Relaxed surfaces of KAu2Bi4 (P42/mnm)

Miller indices refer to the conventional cell with roughly a = 9.5 Å, c = 4.7 Å. A slab's termination, or an adsorbate's site, needn't be the most stable one. Unless it was free, the lattice is the bulk crystal's, which may come from another functional.

A (100) slab with O added as an adsorbate (8 Au, 16 Bi, 4 K and 1 O atoms), relaxed in r2SCAN with the first 15 atoms held:
29
Lattice="0 9.2669 0 -9.4621 0 0 0 0 25.0221" pbc="T T F"
K -5.069 6.95 6.867
Bi -1.64 0.013 7.511
Bi -1.64 4.621 7.511
Bi -8.622 2.317 8.034
Bi -8.698 6.95 8.056
Au -7.097 4.641 8.887
Au -7.097 9.259 8.887
Au -1.982 2.317 9.197
Au -2.032 6.95 9.189
Bi -3.98 0 9.504
Bi -3.98 4.633 9.504
Bi -6.488 2.317 10.51
Bi -6.488 6.95 10.51
K 0 0 11.261
K 0 4.633 11.261
Bi -2.865 2.432 12.13
Bi -2.862 6.807 12.14
Bi -5.402 9.184 12.979
Bi -5.463 4.699 13.065
Au -7.433 2.362 13.308
Au -7.455 6.901 13.454
Au -2.391 9.247 13.588
Au -1.849 4.617 13.767
Bi -0.717 2.111 14.59
Bi -0.769 7.106 14.652
Bi -7.637 0.029 15.031
Bi -7.789 4.585 15.117
O -5.593 4.45 15.214
K -4.297 2.367 15.785

A (100) slab (8 Au, 16 Bi and 4 K atoms), relaxed in r2SCAN with the first 15 atoms held:
28
Lattice="0 9.2669 0 -9.4621 0 0 0 0 25.0221" pbc="T T F"
K -5.069 6.95 6.867
Bi -1.64 0.013 7.511
Bi -1.64 4.621 7.511
Bi -8.622 2.317 8.034
Bi -8.698 6.95 8.056
Au -7.097 4.641 8.887
Au -7.097 9.259 8.887
Au -1.982 2.317 9.197
Au -2.032 6.95 9.189
Bi -3.98 0 9.504
Bi -3.98 4.633 9.504
Bi -6.488 2.317 10.51
Bi -6.488 6.95 10.51
K 0 0 11.261
K 0 4.633 11.261
Bi -2.914 2.317 12.045
Bi -2.905 6.948 12.06
Bi -5.468 4.727 13.051
Bi -5.471 9.175 13.05
Au -7.358 2.318 13.322
Au -7.469 6.952 13.401
Au -2.327 0.003 13.655
Au -2.349 4.628 13.669
Bi -0.743 2.319 14.48
Bi -0.799 6.945 14.531
Bi -7.806 0.034 15.04
Bi -7.806 4.603 15.04
K -4.412 2.315 15.628
